Relaxed structures from a DFT study of these cases:
- bulk polar (Pca21) Hf0.5Zr0.5O2; ordered alloy, stress-free
- bulk bcc Mo; stress-free
- a shorted capacitor of polar (Pca21) Hf0.5Zr0.5O2 (001) between Mo(110) electrodes; 8 cation planes thick, ordered alloy, bcc Mo strained to fit the film, abrupt single-domain model

They can include metastable forms, forms that only their symmetry keeps from distorting, and reference structures, such as a clean host or a free molecule. Many lattices were held, and may come from another functional. Learned potentials proposed many of the starting structures, and made any amorphous part.

A periodic stack of film and electrode (21 Hf, 55 Mo, 93 O, 6 Y and 21 Zr atoms), relaxed in r2SCAN+rVV10 with its third lattice vector free:
196
Lattice="5.2453 0 0 0.0046 15.1053 0 0.6047 -7.3428 31.7916" pbc="T T T"
Hf 5.136 4.997 0.027
O 0.818 1.573 0.584
O 3.426 5.986 0.633
O 3.421 11.032 0.649
O 0.794 11.615 0.739
O 3.5 0.98 0.78
O 0.856 6.578 0.817
O 1.45 3.947 1.073
O 4.04 8.584 1.128
O 1.401 9.062 1.147
O 4.083 3.606 1.191
O 4.04 13.62 1.162
O 1.398 14.104 1.164
Hf 0.193 2.555 2.395
Zr 2.776 4.998 2.423
Zr 2.8 10.04 2.411
Hf 0.193 12.683 2.435
Zr 2.815 -0.105 2.468
Hf 0.185 7.681 2.453
O 1.939 1.609 3.149
O 4.573 0.942 3.234
O 4.54 5.996 3.179
O 1.92 6.657 3.224
O 4.566 11.023 3.2
O 1.943 11.707 3.196
O 1.185 3.959 3.647
O 3.83 3.626 3.691
O 3.855 8.661 3.692
O 1.223 9.03 3.706
O 3.881 13.667 3.726
O 1.232 14.049 3.723
Hf 5.092 4.958 4.942
Hf 5.103 -0.085 4.995
Zr 2.482 2.605 4.953
Zr 2.481 7.655 4.982
Hf 5.096 10 4.971
Zr 2.479 12.677 4.997
O 3.346 0.911 5.703
O 0.727 1.596 5.726
O 3.356 5.95 5.695
O 0.715 6.636 5.717
O 3.35 10.982 5.708
O 0.719 11.675 5.735
O 4.066 3.592 6.231
O 1.422 3.976 6.213
O 4.062 8.632 6.241
O 1.415 9.015 6.244
O 4.055 -1.442 6.264
O 1.414 -1.058 6.263
Zr 2.808 -0.062 7.521
Hf 0.19 2.624 7.494
Zr 2.811 4.968 7.493
Hf 0.187 7.652 7.497
Zr 2.806 10.004 7.513
Hf 0.191 12.693 7.52
O 1.935 1.634 8.238
O 4.566 5.973 8.25
O 1.943 6.67 8.213
O 1.94 11.706 8.241
O 4.568 0.948 8.262
O 4.567 11.014 8.257
O 3.87 -1.427 8.793
O 1.228 -1.047 8.797
O 3.871 3.601 8.773
O 1.229 3.986 8.768
O 3.871 8.639 8.77
O 1.228 9.017 8.775
Hf 5.1 -0.074 10.05
Zr 2.483 2.613 10.042
Hf 5.099 4.95 10.031
Zr 2.484 7.638 10.03
Hf 5.106 9.993 10.03
Zr 2.481 12.688 10.055
O 3.355 0.919 10.781
O 0.73 1.595 10.811
O 3.35 5.94 10.756
O 0.717 6.636 10.766
O 3.355 10.986 10.762
O 0.723 11.669 10.803
O 4.061 -1.434 11.326
O 1.417 -1.058 11.33
O 4.068 3.59 11.318
O 1.42 3.973 11.31
O 4.064 8.634 11.294
O 1.421 9.005 11.3
Hf 5.437 -2.401 12.586
Zr 2.814 -0.058 12.594
Hf 5.452 2.623 12.589
Zr 2.824 4.957 12.573
Hf 5.435 7.653 12.551
Zr 2.806 10.006 12.557
O 1.936 1.629 13.345
O 4.562 5.981 13.336
O 1.935 6.665 13.278
O 1.929 11.701 13.314
O 4.556 0.962 13.388
O 4.538 11.04 13.365
O 3.894 8.62 13.807
O 1.243 9.042 13.833
O 3.897 -1.44 13.861
O 1.249 -1.023 13.872
O 3.912 3.581 13.859
O 1.271 4.008 13.854
Zr 2.416 -2.394 15.14
Hf 5.054 4.926 15.13
Zr 2.417 7.668 15.099
Hf 5.027 9.955 15.108
Hf 5.04 -0.104 15.165
Zr 2.446 2.657 15.171
O 1.105 1.26 16.038
O 1.094 6.306 15.982
O 3.724 6.299 15.996
O 1.071 11.312 15.988
O 3.735 1.277 16.094
O 3.694 11.326 16.075
O 1.093 8.781 16.341
O 3.727 8.845 16.298
O 1.118 -1.288 16.386
O 3.733 -1.225 16.359
O 1.133 3.79 16.369
O 3.772 3.833 16.379
Y 5.012 -2.625 17.502
Y 2.399 0.099 17.545
Y 5.085 2.457 17.545
Y 2.424 5.184 17.528
Y 4.998 7.48 17.503
Y 2.371 10.111 17.495
O 3.099 7.199 18.763
O 1.315 -3.59 18.912
O 0.618 5.858 18.854
Mo 5.072 0.336 20.194
Mo 1.983 1.873 20.217
Mo 4.056 5.768 20.2
Mo 1.352 7.314 20.234
Mo 3.085 -3.579 20.26
Mo 4.254 3.134 20.345
Mo 1.444 4.446 20.29
Mo 3.653 8.716 20.265
Mo 0.671 9.998 20.267
Mo 5.586 -2.283 20.354
Mo 2.802 -0.899 20.403
Mo 4.556 -4.361 22.409
Mo 0.676 2.438 22.429
Mo 3.08 3.842 22.423
Mo 5.47 5.22 22.418
Mo 2.611 6.598 22.372
Mo 4.993 7.945 22.361
Mo 2.171 9.379 22.379
Mo 1.679 -3.003 22.467
Mo 4.055 -1.608 22.47
Mo 1.182 -0.23 22.451
Mo 3.56 1.105 22.481
Mo 0.712 -5.083 24.597
Mo 3.117 -3.713 24.623
Mo 5.505 -2.318 24.633
Mo 4.991 0.431 24.643
Mo 2.142 1.805 24.612
Mo 4.527 3.175 24.617
Mo 1.652 4.54 24.594
Mo 4.039 5.932 24.585
Mo 1.2 7.312 24.575
Mo 3.574 8.661 24.575
Mo 2.612 -0.95 24.651
Mo 5.506 5.241 26.742
Mo 2.626 6.595 26.744
Mo 2.142 -5.747 26.804
Mo 4.52 -4.431 26.823
Mo 1.642 -3.05 26.787
Mo 4.034 -1.664 26.825
Mo 3.571 1.127 26.833
Mo 0.692 2.484 26.845
Mo 3.077 3.848 26.76
Mo 4.994 7.987 26.781
Mo 1.206 -0.214 26.857
Mo 2.721 -1.013 28.845
Mo 4.024 5.82 28.795
Mo 1.283 7.328 28.805
Mo 5.537 -2.337 28.894
Mo 4.504 3.261 28.896
Mo 3.601 -6.545 29.039
Mo 3.053 -3.834 28.996
Mo 2.148 1.979 29.031
Mo 1.585 4.526 29.02
Mo 0.559 -5.23 29.05
Mo 4.99 0.311 29.076
O 1.957 -2.379 30.268
O 4.755 -3.644 30.399
O 4.002 1.836 30.392
O 1.321 6.107 30.532
O 1.245 0.985 30.614
O 3.916 6.98 30.562
Zr 3.202 -4.811 31.749
Zr 3.061 0.304 31.689
Hf 5.694 2.659 31.714
Zr 3.04 5.36 31.684
Hf 5.674 7.644 31.671

A periodic stack of film and electrode (21 Hf, 55 Mo, 93 O, 6 Y and 21 Zr atoms), relaxed in r2SCAN+rVV10 with its third lattice vector free:
196
Lattice="5.2453 0 0 0.0046 15.1053 0 -1.914 6.5426 32.0803" pbc="T T T"
O 3.256 0.786 0.519
O 0.642 1.761 0.559
O 0.679 6.761 0.603
O 3.336 10.914 0.643
O 0.692 11.748 0.595
O 3.303 5.873 0.755
O 3.998 3.517 1.243
O 1.383 4.048 1.201
O 4.024 8.561 1.2
O 1.401 9.068 1.169
O 4.029 13.597 1.159
O 1.39 14.091 1.166
Hf 0.201 2.634 2.408
Hf 0.197 7.655 2.4
Zr 2.812 9.969 2.401
Hf 0.187 12.683 2.381
Zr 2.815 15.002 2.384
Zr 2.805 4.929 2.47
O 4.587 0.923 3.13
O 1.958 1.619 3.125
O 4.57 5.991 3.239
O 1.914 6.635 3.213
O 4.559 11.03 3.226
O 1.924 11.667 3.171
O 1.239 3.954 3.742
O 3.876 8.643 3.736
O 1.233 8.994 3.726
O 3.879 13.671 3.692
O 1.244 14.024 3.695
O 3.901 3.589 3.752
Zr 2.495 2.586 4.937
Zr 2.496 7.624 4.947
Hf -0.131 9.98 4.943
Zr 2.506 12.65 4.922
Hf -0.124 15.013 4.909
Hf -0.126 4.954 4.961
O 0.74 1.57 5.717
O 3.384 5.958 5.745
O 3.372 16.001 5.664
O 0.761 6.589 5.8
O 3.402 10.999 5.772
O 0.768 11.607 5.777
O 4.105 13.658 6.212
O 1.449 13.999 6.222
O 4.084 3.599 6.263
O 1.454 3.941 6.255
O 4.104 8.637 6.286
O 1.456 8.968 6.272
Zr 2.82 15.029 7.443
Hf 0.211 2.616 7.467
Zr 2.817 4.961 7.493
Hf 0.209 7.628 7.51
Zr 2.82 9.975 7.491
Hf 0.198 12.665 7.476
O 4.59 16.045 8.205
O 1.951 16.716 8.234
O 4.559 5.992 8.316
O 1.946 6.641 8.298
O 1.929 11.64 8.267
O 4.497 11.082 8.45
O 3.877 13.688 8.713
O 3.874 3.608 8.79
O 1.221 3.973 8.793
O 3.856 8.656 8.844
O 1.222 8.993 8.834
O 1.261 14.006 8.753
Hf -0.098 15.045 9.938
Zr 2.473 2.628 10.011
Hf -0.152 4.943 10.05
Zr 2.571 12.629 9.987
Zr 2.487 7.596 10.073
Hf -0.126 9.938 10.067
O 3.362 16.017 10.673
O 3.348 5.919 10.823
O 0.702 6.636 10.821
O 0.878 11.567 10.754
O 0.754 16.673 10.793
O 3.64 11.163 11.23
O 4.127 13.715 11.187
O 4.055 3.565 11.334
O 1.409 3.965 11.338
O 1.455 13.928 11.262
O 4.074 8.627 11.399
O 1.455 8.984 11.415
Hf 0.104 12.571 12.399
Zr 2.8 15.076 12.424
Hf 0.195 2.59 12.568
Zr 2.824 4.892 12.62
Hf 0.206 7.569 12.631
Zr 2.843 9.88 12.695
O -0.638 15.97 13.199
O 1.966 16.72 13.24
O -0.647 5.877 13.336
O 1.979 6.645 13.283
O 1.698 11.504 13.264
O 3.836 13.673 13.657
O 1.19 13.902 13.73
O 3.879 3.486 13.886
O 1.236 3.932 13.899
O 3.941 8.568 13.958
O 1.257 8.938 14.014
O 4.226 11.162 14.012
Zr 2.512 12.618 14.8
Hf -0.185 14.935 14.978
Zr 2.415 17.617 15.123
Hf -0.21 4.809 15.161
Zr 2.441 7.436 15.185
Hf -0.113 9.805 15.299
O 3.271 15.828 15.61
O 3.22 5.682 15.72
O 0.644 16.619 15.662
O 0.636 6.533 15.824
O 1.367 11.276 15.935
O 1.384 13.863 16.18
O 4.048 13.484 16.325
O 3.946 3.367 16.471
O 1.242 3.859 16.48
O 3.931 8.442 16.453
O 1.371 8.77 16.66
O -0.996 10.932 16.878
Hf 0.356 12.451 17.325
Zr 2.772 14.924 17.49
Hf 0.145 17.485 17.615
Zr 2.77 4.609 17.732
Hf 0.091 7.451 17.713
Zr 2.823 9.781 17.765
O -0.592 15.648 18.011
O 2.038 16.774 17.954
O 4.076 6.009 18.18
O 1.441 6.091 18.536
O 1.589 11.218 18.604
O 1.334 13.791 18.688
Mo -0.502 15.669 20.106
Mo 2.054 17.135 20.062
Mo 1.437 4.674 20.232
Mo 1.308 7.445 20.25
Mo 0.686 10.054 20.195
Mo 4.01 6.064 20.285
Mo 3.677 8.786 20.289
Mo 3.047 11.582 20.279
Mo 0.085 12.934 20.34
Mo -0.876 18.414 20.259
Mo 2.475 14.315 20.373
Mo 0.626 17.704 22.34
Mo 0.168 5.373 22.382
Mo 2.549 6.73 22.39
Mo -0.29 8.108 22.424
Mo 2.071 9.498 22.396
Mo -0.763 10.859 22.392
Mo 1.592 12.21 22.399
Mo -1.269 13.617 22.404
Mo 1.087 15.019 22.373
Mo 3.474 16.367 22.363
Mo 2.995 19.091 22.371
Mo -0.797 18.409 24.543
Mo -1.281 6.045 24.578
Mo 1.107 7.43 24.588
Mo 3.489 8.793 24.578
Mo 0.632 10.175 24.585
Mo 3.028 11.542 24.588
Mo 0.16 12.931 24.583
Mo 2.537 14.299 24.583
Mo -0.327 15.677 24.563
Mo 2.067 17.04 24.559
Mo 1.582 19.773 24.562
Mo 3.03 19.097 26.738
Mo 0.16 20.461 26.735
Mo 2.534 6.75 26.768
Mo -0.335 8.089 26.758
Mo 2.068 9.471 26.799
Mo -0.807 10.82 26.759
Mo 1.582 12.222 26.786
Mo -1.262 13.608 26.772
Mo 1.111 14.968 26.787
Mo 3.491 16.345 26.754
Mo 0.621 17.704 26.774
Mo -1.314 6.077 28.848
Mo -0.829 18.42 28.85
Mo 1.56 19.769 28.845
Mo 0.977 7.301 28.902
Mo 0.563 10.027 28.884
Mo 3.008 11.601 28.915
Mo 0.151 12.77 28.888
Mo -0.26 15.624 28.934
Mo 2.088 17.108 28.863
Mo 3.451 8.831 29.019
Mo 2.653 14.356 28.964
O 1.851 12.894 30.19
O 2.22 10.146 30.26
O 1.484 15.668 30.256
Y 3.176 16.513 31.943
Y 0.606 9.165 31.987
Y 3.137 11.523 32.021
Y 0.621 14.14 31.963
Y 0.581 19.19 31.969
Y 3.211 21.608 31.964
